Relaxed surfaces of Zr4BN2 (C2/m)

Miller indices refer to the conventional cell with roughly a = 11.0 Å, b = 3.3 Å, c = 5.7 Å, beta = 100.0°. A slab's termination, or an adsorbate's site, needn't be the most stable one. Unless it was free, the lattice is the bulk crystal's, which may come from another functional.

A (001) slab with N2Zr6 beyond the crystal's formula (B4N10Zr22), relaxed in r2SCAN:
36
Lattice="3.3356 0 0 0 11.1164 0 0 0 30.3404" pbc="T T F"
Zr 0 2.199 7.669
N 1.668 3.503 8.262
Zr 1.668 10.511 8.945
Zr 0 4.88 9.069
B 0 0.887 9.512
Zr 1.668 2.442 10.36
Zr 0 7.982 10.393
N 1.668 9.447 10.896
N 0 3.964 11.021
Zr 0 10.836 11.615
Zr 1.668 5.377 11.689
Zr 0 3.101 13.109
Zr 1.668 8.62 13.07
N 1.668 4.463 13.801
N 0 10.011 13.776
Zr 1.668 0.408 14.484
Zr 0 5.961 14.538
B 0 1.956 15.17
B 1.668 7.514 15.17
Zr 0 9.066 15.803
Zr 1.668 3.503 15.856
N 1.668 10.565 16.54
N 0 5.016 16.564
Zr 0 0.81 17.231
Zr 1.668 6.407 17.271
Zr 0 4.192 18.726
Zr 1.668 9.651 18.652
N 0 11.063 19.32
N 1.668 5.58 19.445
Zr 0 7.046 19.947
Zr 1.668 1.469 19.98
B 0 3.024 20.828
Zr 0 10.148 21.272
Zr 1.668 4.516 21.395
N 1.668 0.408 22.078
Zr 0 1.712 22.671

A (001) slab with Zr2 beyond the crystal's formula (B4N8Zr18), relaxed in r2SCAN:
30
Lattice="3.3356 0 0 0 11.1164 0 0 0 27.609" pbc="T T F"
Zr 0 10.14 7.787
Zr 1.668 7.796 8.938
Zr 0 1.999 9.03
N 1.668 3.342 9.575
N 0 9.06 9.689
Zr 0 4.905 10.289
Zr 1.668 10.53 10.464
B 1.668 6.513 10.856
B 0 0.965 11.077
Zr 1.668 2.498 11.703
Zr 0 8.039 11.689
N 0 4.054 12.328
N 1.668 9.541 12.477
Zr 1.668 5.404 13.028
Zr 0 10.922 13.148
Zr 0 3.128 14.461
Zr 1.668 8.646 14.581
N 1.668 4.509 15.132
N 0 9.995 15.281
Zr 1.668 0.435 15.906
Zr 0 6.011 15.92
B 0 1.969 16.532
B 1.668 7.537 16.753
Zr 1.668 3.52 17.145
Zr 0 9.145 17.32
N 0 4.989 17.92
N 1.668 10.707 18.034
Zr 0 0.934 18.579
Zr 1.668 6.254 18.671
Zr 0 3.909 19.821
